Relaxed crystal structures

Sc2GeSe4 (Fd-3m), relaxed in r2SCAN+rVV10:
{"group": "Fd-3m", "origin": 2, "cell": {"a": 11.261}, "sites": [["Sc", "16c", 0, 0, 0], ["Ge", "8b", 0.375, 0.375, 0.375], ["Se", "32e", 0.2401, 0.2401, 0.2401]]}

PbTm2Se4 (Pnma), relaxed in r2SCAN+rVV10:
{"group": "Pnma", "cell": {"a": 12.432, "b": 4.053, "c": 14.805}, "sites": [["Pb", "4c", 0.2222, 0.25, 0.1684], ["Tm", "4c", 0.0576, 0.25, 0.3917], ["Tm", "4c", 0.0831, 0.25, 0.902], ["Se", "4c", 0.0923, 0.25, 0.5768], ["Se", "4c", 0.2944, 0.25, 0.8321], ["Se", "4c", 0.3717, 0.25, 0.529], ["Se", "4c", 0.4796, 0.25, 0.2866]]}

PbSc2S4 (Pnma), relaxed in r2SCAN+rVV10:
{"group": "Pnma", "cell": {"a": 11.684, "b": 3.753, "c": 13.678}, "sites": [["Pb", "4c", 0.2409, 0.25, 0.1701], ["Sc", "4c", 0.0573, 0.25, 0.389], ["Sc", "4c", 0.0829, 0.25, 0.9034], ["S", "4c", 0.0881, 0.25, 0.5728], ["S", "4c", 0.2971, 0.25, 0.8423], ["S", "4c", 0.3782, 0.25, 0.5291], ["S", "4c", 0.4681, 0.25, 0.2842]]}

PbTm2S4 (Pnma), relaxed in r2SCAN+rVV10:
{"group": "Pnma", "cell": {"a": 11.886, "b": 3.906, "c": 14.177}, "sites": [["Pb", "4c", 0.2307, 0.25, 0.1633], ["Tm", "4c", 0.0611, 0.25, 0.3898], ["Tm", "4c", 0.0834, 0.25, 0.8999], ["S", "4c", 0.0887, 0.25, 0.5761], ["S", "4c", 0.2945, 0.25, 0.8318], ["S", "4c", 0.373, 0.25, 0.5277], ["S", "4c", 0.4793, 0.25, 0.2864]]}

PbTb2Te4 (P2/m), relaxed in r2SCAN+rVV10:
{"group": "P2/m", "cell": {"a": 7.556, "b": 4.408, "c": 7.849, "beta": 107.9}, "sites": [["Pb", "1a", 0, 0, 0], ["Tb", "1f", 0, 0.5, 0.5], ["Tb", "1g", 0.5, 0, 0.5], ["Te", "2m", 0.2469, 0, 0.7346], ["Te", "2n", 0.2622, 0.5, 0.2591]]}

Tb2SnSe4 (P2/m), relaxed in r2SCAN+rVV10:
{"group": "P2/m", "cell": {"a": 7.07, "b": 4.126, "c": 7.276, "beta": 107.59}, "sites": [["Tb", "1a", 0, 0, 0], ["Tb", "1e", 0.5, 0.5, 0], ["Sn", "1f", 0, 0.5, 0.5], ["Se", "2m", 0.2605, 0, 0.7608], ["Se", "2n", 0.2401, 0.5, 0.2298]]}

PbTm2Se4 (I-42d), relaxed in r2SCAN+rVV10:
{"group": "I-42d", "cell": {"a": 8.792, "c": 8.785}, "sites": [["Pb", "4a", 0, 0, 0], ["Tm", "8d", 0.3845, 0.25, 0.125], ["Se", "16e", 0.0683, 0.175, 0.318]]}

PbTb2Se4 (P2/m), relaxed in r2SCAN+rVV10:
{"group": "P2/m", "cell": {"a": 7.088, "b": 4.151, "c": 7.395, "beta": 107.59}, "sites": [["Pb", "1a", 0, 0, 0], ["Tb", "1f", 0, 0.5, 0.5], ["Tb", "1g", 0.5, 0, 0.5], ["Se", "2m", 0.24, 0, 0.7242], ["Se", "2n", 0.2631, 0.5, 0.2671]]}
